Relaxed structures: amorphous SiO2/HfO2 with an oxide layer of 50% Ag and 50% W

Each slab has the added oxide between SiO2 below and HfO2 above. Learned potentials melted, quenched and relaxed it. DFT then relaxed only its middle, for up to 12 steps.

A slab (Ag4Hf24O110Si24W4), relaxed in r2SCAN:
166
Lattice="10.5 0 0 0 10.5 0 0 0 30" pbc="T T F"
O 6.786 10.088 5.452
O 4.285 0.281 5.646
O 1.712 0.873 5.581
O 9.535 0.22 5.658
O 4.627 8.132 5.712
O 7.779 2.079 6.012
O 3.583 2.873 6.004
O 4.343 5.45 5.959
O 2.183 6.984 6.027
Si 5.308 9.598 6.063
Si 8.001 0.454 6.19
Si 3.167 1.306 6.213
O 9.868 6.897 6.337
Si 0.483 0.132 6.392
Si 3.774 6.914 6.423
O 8.024 4.979 6.603
O 0.832 9.074 6.666
Si 4.42 4.039 6.787
Si 0.841 7.464 6.815
Si 7.532 3.424 6.936
O 5.934 3.531 6.994
Si 8.569 6.41 7.226
O 7.524 7.674 7.468
O 5.565 9.463 7.66
O 7.997 10.326 7.72
O 0.487 0.898 7.839
O 3.092 1.121 7.819
O 3.866 6.94 8.068
Si 7.041 9.083 8.222
O 8.294 2.97 8.287
O 3.903 4.361 8.301
O 1.005 6.893 8.339
O 9.058 6.115 8.736
Si 1.804 0.98 8.784
Si 3.947 5.738 9.175
Si 10.246 6.981 9.398
O 9.859 8.574 9.456
Si 8.555 2.138 9.67
O 5.506 5.95 9.78
O 6.944 8.965 9.799
O 1.444 10.19 9.768
O 9.432 0.744 9.889
O 1.83 2.229 9.852
Si 10.358 9.937 10.212
O 7.137 1.788 10.418
O 2.985 5.844 10.439
O 9.331 3.259 10.542
O 10.351 6.321 10.862
Si 6.234 9.2 11.227
O 4.788 9.978 11.202
Si 6.069 6.177 11.301
Si 2.019 2.428 11.476
O 7.667 5.878 11.513
O 5.923 7.731 11.81
O 10.316 9.582 11.781
O 2.816 3.754 11.908
O 2.955 1.212 11.978
Si 7.109 1.316 11.995
Si 3.348 5.279 11.975
Si 9.226 6.037 12.035
Ag 2.774 8.278 11.955
Si 9.593 3.083 12.13
O 7.249 10.175 12.054
O 4.998 5.293 12.165
O 0.577 2.415 12.258
Si 4.328 0.505 12.429
O 5.601 1.547 12.608
O 8.374 2.105 12.689
O 9.573 4.6 12.74
O 2.624 6.248 12.989
O 9.462 7.32 13.004
Si 10.18 8.796 13.207
O 3.969 10.082 13.692
O 1.182 8.764 13.822
O 9.215 9.623 14.206
Ag 1.424 5.435 14.608
Hf 2.742 9.203 15.059
Ag 6.911 4.98 15.442
O 8.205 3.324 15.568
O 5.331 6.352 15.656
O 0.356 4.017 15.766
O 2.75 7.364 15.863
O 9.115 6.125 15.959
Hf 8.957 10.013 16.069
O 2.074 0.081 16.209
O 4.64 9.151 16.227
O 7.052 0.397 16.328
O 9.809 1.254 16.417
W 9.635 3.086 16.607
O 10.3 8.664 16.821
O 3.522 4.711 16.868
W 4.012 6.372 16.86
O 7.816 8.463 16.889
W 5.519 10.389 17.145
O 4.396 1.271 17.188
Ag 5.681 3.364 17.328
W 9.111 7.22 17.285
Hf 2.167 1.061 17.947
O 0.991 2.705 17.965
O 8.85 3.654 18.133
O 5.144 6.475 18.369
O 2.7 7.023 18.447
O 0.023 6.856 18.553
O 8.079 6.438 18.669
O 5.806 9.823 18.795
O 0.557 10.407 18.774
O 3.042 9.923 18.885
Hf 1.304 8.507 19.016
O 3.136 2.564 19.267
O 6.405 2.954 19.381
O 10.002 2.062 19.841
Hf 1.156 3.192 19.956
Hf 6.414 6.481 20.009
Hf 8.333 3.109 20.103
Hf 3.468 6.394 20.233
O 10.156 4.625 20.317
Hf 4.693 2.936 20.427
Hf 9.407 6.535 20.381
O 10.316 8.544 20.42
Hf 4.324 9.741 20.398
O 4.988 5.047 20.54
O 5.005 7.847 20.581
Hf 10.104 0.236 20.655
O 4.944 1.041 20.817
O 8.065 1.16 20.847
O 2.31 4.797 20.76
O 7.668 4.999 20.803
O 7.71 7.813 20.787
O 2.424 8.199 20.759
O 1.489 1.241 20.898
O 3.642 2.992 22.421
O 8.893 2.988 22.418
O 3.643 6.491 22.42
O 8.892 6.487 22.418
O 3.642 9.989 22.42
O 8.892 9.987 22.419
O 1.114 2.988 22.617
O 6.365 2.988 22.615
O 1.114 6.49 22.615
O 6.363 6.488 22.613
O 1.114 9.99 22.616
O 6.363 9.988 22.614
Hf 2.226 1.239 22.904
Hf 7.476 1.238 22.9
Hf 2.227 4.741 22.904
Hf 7.478 4.738 22.901
Hf 2.228 8.24 22.903
Hf 7.476 8.239 22.901
Hf 4.891 2.988 24.006
Hf 10.139 2.988 24.004
Hf 4.89 6.487 24.004
Hf 10.139 6.487 24.004
Hf 4.891 9.987 24.005
Hf 10.141 9.987 24.005
O 0.785 1.238 24.428
O 3.593 1.241 24.378
O 6.035 1.238 24.427
O 8.842 1.241 24.376
O 0.784 4.738 24.426
O 3.593 4.745 24.38
O 6.035 4.737 24.426
O 8.843 4.74 24.377
O 0.785 8.238 24.428
O 3.594 8.241 24.379
O 6.036 8.237 24.424
O 8.843 8.239 24.376

A slab (Ag4Hf24O110Si24W4), relaxed in r2SCAN:
166
Lattice="10.5 0 0 0 10.5 0 0 0 29" pbc="T T F"
O 10.209 9.089 5.029
O 7.659 10.104 5.019
O 9.969 1.146 5.116
O 5.818 1.536 5.133
O 5.078 9.391 5.094
O 4.571 6.675 5.21
O 2.568 8.235 5.229
O 1.618 2.688 5.379
Si 9.177 10.267 5.549
Si 6.171 0 5.595
O 4.926 4.071 5.58
O 2.42 5.132 5.62
Si 4.148 8.184 5.683
Si 1.2 8.951 5.743
O 7.561 3.459 5.768
O 1.77 10.483 5.755
Si 0.911 1.338 5.885
Si 6.017 2.934 5.973
Si 4.015 5.354 5.998
Si 1.333 4.062 6.214
O 10.188 4.301 6.22
Si 8.727 3.839 6.858
O 0.701 8.116 7.047
O 6.209 0.022 7.225
O 9.097 10.41 7.189
O 4.386 8.223 7.306
O 0.667 1.459 7.485
O 5.759 2.565 7.544
O 4.184 5.686 7.607
O 1.819 3.884 7.735
O 8.077 5.046 7.719
O 8.884 2.545 7.831
Si 9.695 1.157 8.075
Si 5.887 1.155 8.335
Si 4.749 7.035 8.366
O 6.361 6.863 8.576
Si 0.97 7.788 8.582
Ag 8.067 8.621 8.744
O 1.336 6.229 8.785
O 2.166 8.805 8.929
O 4.493 0.821 9.075
Si 1.677 4.673 9.107
Si 7.351 5.576 9.112
O 7.029 1.173 9.476
O 9.786 0.649 9.573
O 10.232 8.164 9.583
O 6.272 4.561 9.785
O 4.119 7.448 9.826
O 0.5 3.894 9.885
O 3.053 4.487 9.924
O 8.404 6.038 10.233
Si 2.926 8.463 10.318
Si 4.16 0.728 10.664
O 3.347 9.877 10.941
Si 6.937 1.321 11.133
O 3.335 2.035 11.101
Si 9.791 0.642 11.204
Si 0.107 8.213 11.233
Si 3.251 3.661 11.305
O 1.723 7.834 11.253
Si 6.216 4.279 11.412
O 5.542 0.601 11.502
Si 0.359 3.549 11.474
O 6.941 2.842 11.596
O 8.246 0.571 11.668
O 0.043 1.969 11.699
O 10.483 9.767 11.666
O 4.67 4.143 11.897
O 9.65 4.452 11.948
Si 8.691 5.8 12.046
O 9.621 7.229 11.994
O 1.842 3.857 12.11
O 7.052 5.405 12.183
O 3.159 6.239 13.125
O 3.941 8.917 13.492
Ag 2.875 0.506 13.843
O 8.83 5.786 13.809
W 2.812 7.681 14.059
O 1.204 8.627 14.098
O 6.666 1.343 14.456
O 1.751 2.394 14.546
Ag 2.939 4.413 14.573
O 1.013 6.097 14.829
O 9.985 0.745 14.889
O 4.935 3.447 14.992
O 10.123 3.836 15.339
W 9.866 5.792 15.297
W 5.573 1.944 15.641
O 9.366 7.683 15.573
Ag 5.492 8.849 15.64
O 4.314 0.613 15.691
W 0.39 2.137 15.688
O 3.365 7.404 15.723
Hf 0.187 9.373 15.715
O 1.452 0.435 16.296
O 9.462 5.78 17.118
O 9.587 1.925 17.222
O 6.674 1.962 17.201
O 1.273 8.593 17.22
O 1.465 2.71 17.285
O 6.783 6.297 17.268
O 4.119 2.452 17.441
O 6.883 9.365 17.437
O 9.412 9.516 17.354
O 4.172 5.692 17.512
Hf 3.097 0.633 17.629
O 1.653 5.723 17.633
Hf 8.176 7.586 17.631
O 3.901 9.284 17.596
Hf 2.974 7.393 17.84
Hf 8.209 0.576 17.897
Hf 2.99 4.131 17.967
Hf 5.739 5.784 18.92
Hf 0.209 2.352 19.006
Hf 0.177 5.672 19.007
O 9.671 7.505 19.049
Hf 0.341 9.243 19.001
Hf 5.5 9.289 19.029
Hf 5.611 2.451 19.06
O 1.736 0.48 19.189
O 4.508 0.621 19.166
O 9.689 3.994 19.163
O 4.499 7.505 19.232
O 9.652 0.54 19.347
O 6.878 4.042 19.413
O 4.387 4.06 19.393
O 7.034 7.62 19.438
O 6.986 0.623 19.474
O 1.704 3.967 19.511
O 1.746 7.658 19.496
O 0.584 2.304 21.105
O 5.835 2.307 21.109
O 0.589 5.807 21.107
O 5.838 5.805 21.108
O 0.587 9.309 21.108
O 5.838 9.308 21.109
O 3.113 2.306 21.307
O 8.363 2.305 21.304
O 3.116 5.804 21.305
O 8.366 5.806 21.302
O 3.116 9.306 21.305
O 8.364 9.306 21.312
Hf 2.002 0.555 21.59
Hf 7.252 0.555 21.594
Hf 2.002 4.056 21.592
Hf 7.252 4.055 21.591
Hf 2.004 7.555 21.591
Hf 7.253 7.555 21.593
Hf 4.588 2.305 22.696
Hf 9.839 2.304 22.692
Hf 4.59 5.804 22.695
Hf 9.838 5.804 22.693
Hf 4.59 9.306 22.694
Hf 9.842 9.304 22.696
O 0.637 0.556 23.065
O 3.444 0.556 23.118
O 5.886 0.557 23.067
O 8.696 0.557 23.12
O 0.634 4.055 23.062
O 3.443 4.056 23.12
O 5.885 4.054 23.065
O 8.694 4.056 23.115
O 0.636 7.557 23.064
O 3.446 7.556 23.117
O 5.886 7.554 23.066
O 8.695 7.553 23.119

A slab (Ag4Hf24O110Si24W4), relaxed in r2SCAN:
166
Lattice="10.5 0 0 0 10.5 0 0 0 30" pbc="T T F"
O 7.376 3.233 5.146
O 6.539 0.26 5.554
Si 7.037 1.801 5.932
O 9.09 5.178 6.047
O 6.461 5.6 6.101
Si 7.638 4.477 6.187
O 8.537 1.467 6.459
O 10.352 9.984 6.516
O 4.227 7.091 6.56
O 6.605 8.215 6.619
O 0.634 2.072 6.74
O 5.668 2.308 6.671
O 10.481 7.232 6.775
Si 6.073 9.755 6.771
Si 5.798 6.813 6.929
O 4.453 9.65 6.908
Si 9.944 0.983 7.046
O 2.06 8.692 7.041
O 3.15 3.108 7.137
O 0.946 4.693 7.148
Si 10.15 5.696 7.172
Si 0.469 8.68 7.292
Si 3.575 8.362 7.378
Si 1.544 3.213 7.477
O 7.687 3.846 7.685
Si 4.573 2.698 7.797
O 6.627 10.364 8.187
O 5.784 6.479 8.537
O 9.738 0.863 8.646
O 5.279 3.87 8.712
O 9.519 5.755 8.665
O 4.537 1.378 8.753
O 0.088 8.867 8.874
O 3.736 7.984 8.967
O 1.504 2.949 9.065
Si 6.876 3.673 9.07
Si 5.978 0.838 9.319
O 6.947 2.129 9.595
Si 10.426 10.3 9.643
Si 4.658 6.838 9.677
O 1.385 0.445 9.968
O 7.513 4.703 10.12
O 3.744 5.595 10.056
Si 8.857 5.655 10.146
Si 1.588 2.01 10.429
O 5.923 10.363 10.569
O 8.424 7.048 10.882
O 9.544 10.062 10.93
O 5.258 7.548 10.993
O 9.961 4.96 11.089
Ag 2.197 8.268 11.054
O 2.969 2.082 11.319
Ag 4.774 4.034 11.376
O 0.489 2.361 11.549
Ag 2.374 5.581 11.566
Si 6.149 0.198 12.13
O 3.052 10.023 12.226
O 7.656 0.624 12.426
O 5.144 1.431 12.394
Si 9.022 10.261 12.448
Si 3.546 1.053 12.483
Si 8.227 7.278 12.516
Si 5.365 7.819 12.593
Si 10.016 4.953 12.723
O 5.722 9.38 12.919
O 6.714 7.026 12.999
O 8.746 8.751 12.954
O 1.036 5.377 13.102
Si 0.069 2.223 13.16
O 10.051 0.677 13.267
O 9.546 3.502 13.268
O 9.072 6.139 13.264
O 4.004 7.567 13.372
O 4.986 4.412 13.472
O 1.446 7.977 13.605
O 3.309 1.007 14.085
Hf 3.027 9.283 14.195
O 1.16 2.434 14.293
W 1.557 6.53 14.757
O 2.855 5.276 14.907
W 4.592 4.42 15.188
O 8.406 1.506 15.313
O 6.3 3.35 15.545
O 4.629 9.542 15.516
O 0.16 5.982 15.572
O 1.772 10.098 15.646
Hf 2.238 1.658 15.831
O 5.178 5.782 16.029
O 2.213 7.693 15.992
O 3.66 3.084 16.113
W 7.359 2.239 16.432
O 6.249 0.947 17
Ag 0.648 4.369 17.111
O 0.877 2.026 17.249
O 6.728 8.721 17.196
W 5.334 9.675 17.191
O 3.414 0.563 17.388
Hf 2.283 9.22 17.431
O 8.437 3.288 17.513
O 4.062 8.351 17.801
O 1.929 5.239 18.828
O 8.98 0.524 18.859
O 8.71 5.572 18.912
Si 8.521 3.975 19.047
O 5.058 5.686 19.019
O 1.778 8.005 18.951
O 5.174 10.339 19.024
O 1.595 10.459 19.004
Hf 0.175 1.524 19.074
Hf 3.375 6.607 19.259
Hf 3.522 1.329 19.408
O 9.945 3.364 19.64
O 4.585 2.838 19.805
O 7.183 3.507 19.752
O 1.864 2.464 19.973
O 7.299 8.365 20.283
Hf 1.432 4.388 20.517
Hf 5.508 4.46 20.452
Hf 8.695 6.715 20.516
O 10.017 8.377 20.498
Hf 8.626 9.979 20.508
O 3.748 8.101 20.573
Hf 1.458 9.202 20.609
Hf 5.431 9.278 20.696
O 3.492 0.199 21.032
O 0.02 0.386 21.003
O 3.282 5.413 20.996
O 6.863 0.259 21.112
O 10.447 5.698 21.08
O 6.996 5.801 21.131
O 1.696 4.351 22.707
O 5.19 4.352 22.706
O 8.693 4.357 22.701
O 1.691 9.603 22.704
O 5.199 9.604 22.702
O 8.689 9.605 22.704
O 1.692 1.628 22.904
O 5.196 1.628 22.897
O 8.693 1.633 22.888
O 1.696 6.877 22.899
O 5.193 6.88 22.895
O 8.692 6.88 22.896
Hf 3.442 0.515 23.187
Hf 6.945 0.512 23.186
Hf 10.441 0.515 23.187
Hf 3.444 5.763 23.191
Hf 6.942 5.764 23.186
Hf 10.443 5.766 23.187
Hf 1.693 3.101 24.291
Hf 5.195 3.097 24.288
Hf 8.693 3.099 24.283
Hf 1.693 8.349 24.287
Hf 5.194 8.349 24.286
Hf 8.692 8.349 24.288
O 3.445 1.95 24.714
O 6.947 1.948 24.711
O 10.438 1.951 24.714
O 3.442 4.391 24.665
O 6.941 4.39 24.657
O 10.441 4.393 24.658
O 3.445 7.201 24.715
O 6.942 7.198 24.713
O 10.443 7.201 24.713
O 3.443 9.642 24.655
O 6.942 9.641 24.662
O 10.438 9.642 24.659

A slab (Ag4Hf24O110Si24W4), relaxed in r2SCAN:
166
Lattice="10.5 0 0 0 10.5 0 0 0 30" pbc="T T F"
O 6.931 1.698 5.404
O 6.355 4.455 5.633
O 7.755 9.486 5.628
O 8.863 3.273 5.753
O 6.727 7.056 5.903
Si 7.271 3.165 6.048
O 9.401 7.14 5.99
Si 6.895 0.259 6.205
O 0.881 2.665 6.24
O 5.298 10.439 6.207
O 4.234 6.1 6.318
Si 8.002 7.991 6.289
Si 5.842 5.8 6.448
O 1.516 6.285 6.456
O 3.029 1.208 6.825
O 3.01 3.944 6.848
Si 10.006 3.238 6.89
Si 2.876 5.554 7.041
Si 10.464 6.344 6.997
Si 2.219 2.569 7.159
O 10.113 4.796 7.335
Si 4.367 0.51 7.411
O 7.133 3.147 7.66
O 7.339 0.576 7.764
O 8.03 8.326 7.874
O 6.109 5.636 8.036
O 9.803 2.257 8.208
O 5.075 1.674 8.313
O 10.271 7.116 8.421
O 4.183 9.731 8.373
Si 6.678 1.872 8.531
O 2.779 5.827 8.641
O 1.797 2.549 8.739
Si 8.895 7.682 9.079
Si 6.425 6.332 9.435
O 5.551 7.687 9.36
Si 0.354 2.143 9.45
O 8.02 6.447 9.594
Si 5.035 9.169 9.633
O 6.791 2.429 10.02
O 6.377 10.022 10.041
O 0.413 0.692 10.16
Si 2.749 5.586 10.243
O 9.098 8.62 10.365
O 10.322 3.081 10.654
O 1.306 5.09 10.688
O 3.822 4.481 10.787
O 6.098 5.594 10.8
O 3.016 6.989 10.987
O 4.142 9.252 10.969
O 1.518 9.186 11.207
Si 6.489 2.16 11.575
Si 2.883 8.454 11.606
Si 6.692 10.391 11.596
Si 0.646 10.488 11.614
Si 0.466 4.146 11.677
Si 5.102 4.793 11.758
O 7.751 1.138 11.886
O 5.432 0.902 11.979
Si 8.875 8.722 11.973
O 5.965 3.477 12.258
O 7.274 9.069 12.319
O 9.856 5.058 12.397
O 9.807 9.957 12.362
O 1.348 0.906 12.729
O 9.077 7.415 12.848
O 1.293 3.455 12.879
O 4.749 5.567 13.089
O 3.091 8.637 13.213
O 1.167 6.867 13.322
Si 10.162 6.317 13.376
Ag 6.215 7.198 13.606
Si 1.473 2.126 13.832
Ag 4.022 0.247 13.87
Ag 3.868 3.987 14.243
O 2.945 2.102 14.447
O 9.548 5.849 14.849
W 2.538 7.612 14.781
O 0.549 8.808 14.915
O 4.202 7.103 15.002
O 0.406 2.086 15.072
O 5.626 1.396 15.487
O 1.858 6.095 15.505
O 8.4 8.566 15.646
O 7.01 6.185 15.725
O 2.656 8.686 16.242
W 8.518 5.17 16.277
W 10.039 8.869 16.341
Ag 4.761 5.339 16.501
O 7.585 3.654 16.581
O 5.807 9.374 16.631
O 10.212 4.229 16.838
O 10.271 0.072 16.988
W 5.326 0.647 17.009
Hf 0.139 2.089 17.049
O 2.866 4.213 17.076
Hf 7.012 7.821 17.087
O 3.608 0.31 17.217
O 0.153 7.441 17.228
Hf 1.338 5.498 17.315
O 8.461 6.087 17.764
O 5.045 2.599 18.02
Hf 3.569 8.687 18.132
O 5.415 7.15 18.211
O 8.442 8.632 18.201
O 6.729 0.869 18.313
O 2.512 6.909 18.293
O 1.641 1.932 18.378
O 9.055 2.216 18.392
Hf 7.028 3.004 18.512
Hf 3.256 3.357 18.864
O 1.434 4.676 19.218
O 4.961 9.652 19.24
O 2.292 9.51 19.307
O 6.587 4.666 19.36
O 10.297 10.042 19.946
O 3.895 4.896 19.964
Hf 1.814 0.711 20.091
Hf 9.114 1.104 20.135
Hf 5.581 6.223 20.067
Hf 9.059 8.352 20.055
Hf 2.137 6.286 20.185
Hf 6.016 0.322 20.261
O 3.54 1.852 20.389
O 7.235 2.118 20.497
O 7.734 9.973 20.491
O 0.311 7.333 20.561
O 7.297 7.336 20.59
O 3.847 7.37 20.631
O 0.288 2.024 20.686
O 9.048 0.848 22.259
O 2.05 0.854 22.262
O 5.552 0.855 22.261
O 2.044 6.103 22.26
O 5.55 6.105 22.257
O 9.053 6.098 22.258
O 5.55 3.381 22.448
O 5.549 8.631 22.449
O 2.05 3.379 22.45
O 9.049 3.374 22.454
O 2.05 8.629 22.451
O 9.051 8.626 22.451
Hf 0.3 2.26 22.743
Hf 3.799 2.264 22.743
Hf 7.298 2.261 22.744
Hf 0.299 7.509 22.744
Hf 3.798 7.515 22.74
Hf 7.299 7.512 22.738
Hf 2.049 4.847 23.842
Hf 5.55 4.848 23.839
Hf 9.05 4.846 23.842
Hf 2.05 10.096 23.843
Hf 5.551 10.097 23.842
Hf 9.05 10.095 23.842
O 0.297 0.886 24.214
O 3.8 0.888 24.213
O 7.3 0.888 24.218
O 0.297 6.136 24.219
O 3.798 6.139 24.21
O 7.299 6.139 24.21
O 0.301 3.695 24.269
O 3.8 3.698 24.268
O 7.297 3.698 24.269
O 0.3 8.945 24.27
O 3.801 8.947 24.27
O 7.299 8.946 24.265

A slab (Ag4Hf24O110Si24W4), relaxed in r2SCAN:
166
Lattice="10.5 0 0 0 10.5 0 0 0 30" pbc="T T F"
O 0.493 5.216 5.323
O 2.573 7.153 5.51
O 10.473 7.84 5.765
O 10.097 2.412 5.926
Si 1.056 6.641 5.948
O 5.292 7.533 6.03
O 3.752 9.564 6.062
O 7.954 8.522 6.176
Si 0.107 3.94 6.314
O 7.368 5.939 6.39
Si 3.743 7.962 6.362
O 5.491 1.182 6.529
Si 6.806 7.455 6.646
Si 9.496 8.738 6.718
O 10.063 10.273 6.653
O 2.925 1.389 6.801
Si 4.159 0.345 6.955
Si 9.605 1.288 7.034
O 1.523 3.655 7.019
O 8.011 1.134 7.062
O 6.892 3.44 7.183
O 9.396 4.462 7.252
Si 7.82 4.749 7.416
Si 6.64 1.864 7.46
O 1.114 6.364 7.54
Si 2.595 2.684 7.692
O 3.295 7.754 7.927
O 3.906 3.559 8.011
O 6.683 7.696 8.258
O 9.544 8.254 8.279
O 10.08 1.79 8.528
O 5.128 5.672 8.479
O 4.412 10.347 8.491
Si 2.109 6.927 8.672
O 7.615 5.301 8.934
O 6.284 1.548 9.025
O 2.072 2.208 9.128
Si 4.027 4.717 9.132
Si 6.416 6.373 9.142
Ag 10.061 5.518 9.416
O 2.7 5.6 9.38
Si 5.538 0.253 9.65
Si 0.563 2.188 9.83
O 1.129 7.571 9.769
Si 10.16 8.321 9.767
O 0.069 9.791 10.164
O 6.892 9.986 10.251
O 10.45 3.574 10.499
O 4.552 4.136 10.537
O 6.147 6.857 10.583
O 9.074 7.709 10.78
O 4.612 0.311 10.967
O 0.608 1.356 11.221
O 7.274 1.74 11.626
Si 7.465 0.148 11.673
O 9.145 5.431 11.734
Si 0.057 10.401 11.687
Si 10.04 4.097 12.095
Si 5.753 7.11 12.114
O 8.978 10.329 12.078
Si 4.73 4.333 12.163
Si 8.785 6.942 12.23
O 4.77 8.385 12.195
Si 4.898 9.987 12.351
O 4.785 5.917 12.525
O 6.205 3.822 12.581
O 8.937 3.192 12.843
O 7.246 7.154 12.753
O 0.877 9.644 12.82
O 6.441 10.145 12.827
Si 7.368 2.734 12.928
O 3.394 3.797 12.88
O 0.855 4.399 12.903
O 3.791 0.073 13.327
O 9.739 7.446 13.368
W 2.367 4.838 14.232
O 1.678 6.541 14.35
O 7.079 2.123 14.365
Hf 0.68 8.332 14.37
O 1.813 1.332 14.769
O 3.912 5.181 14.963
W 3.232 0.29 15.105
O 2.561 9.132 15.276
O 1.705 3.846 15.514
O 4.972 0.737 15.559
O 10.112 8.993 15.838
Hf 6.535 1.849 16.285
Ag 5.57 4.96 16.261
O 9.944 3.022 16.578
O 7.409 3.728 16.559
Hf 1.194 2.074 16.704
O 7.828 0.622 16.94
O 2.939 0.861 16.905
O 3.723 6.813 17.027
O 9.213 5.732 17.208
Hf 9.127 9.637 17.504
W 8.905 4.095 17.592
Ag 1.994 8.848 17.565
O 0.274 0.632 17.78
O 5.346 2.734 17.945
O 2.11 2.952 18.211
O 7.705 8.36 18.205
O 5.76 5.775 18.577
Hf 3.906 1.298 18.7
W 3.906 6.618 18.733
O 10.411 8.62 18.739
O 5.534 0.217 18.914
O 7.687 3.845 19.122
O 10.078 3.905 19.192
O 2.19 7.077 19.228
O 2.479 0.046 19.34
O 8.925 0.238 19.535
O 4.869 7.958 19.454
Hf 6.941 7.271 19.61
O 3.687 4.945 19.655
Hf 5.565 3.831 19.759
Hf 0.522 0.228 19.872
Hf 1.993 3.675 20.044
Hf 7.057 0.305 20.134
O 8.938 6.448 20.089
O 3.824 2.589 20.214
Hf 0.356 7.306 20.191
Hf 8.828 4.538 20.669
O 1.063 2.017 20.757
O 6.563 2.163 20.778
O 6.76 5.342 20.839
O 0.996 5.387 20.798
O 6.82 8.942 20.818
O 1.018 9.043 20.904
Ag 3.854 9.454 20.902
O 5.031 0.294 22.44
O 10.281 0.291 22.436
O 5.031 3.798 22.442
O 10.283 3.792 22.432
O 5.03 7.294 22.442
O 10.28 7.291 22.433
O 2.311 0.29 22.639
O 7.561 0.29 22.626
O 2.312 3.789 22.636
O 7.561 3.79 22.627
O 2.311 7.292 22.637
O 7.557 7.288 22.634
Hf 1.198 2.04 22.921
Hf 6.446 2.04 22.917
Hf 1.198 5.54 22.918
Hf 6.444 5.538 22.925
Hf 1.197 9.039 22.921
Hf 6.446 9.04 22.919
Hf 3.785 0.29 24.027
Hf 9.032 0.288 24.018
Hf 3.783 3.79 24.028
Hf 9.034 3.788 24.017
Hf 3.783 7.29 24.029
Hf 9.035 7.287 24.018
O 5.081 2.043 24.394
O 7.888 2.038 24.441
O 10.329 2.043 24.392
O 2.638 5.541 24.448
O 5.08 5.541 24.404
O 7.888 5.536 24.447
O 10.33 5.538 24.389
O 5.082 9.043 24.398
O 7.889 9.041 24.441
O 10.33 9.037 24.392
O 2.638 2.04 24.453
O 2.639 9.041 24.452
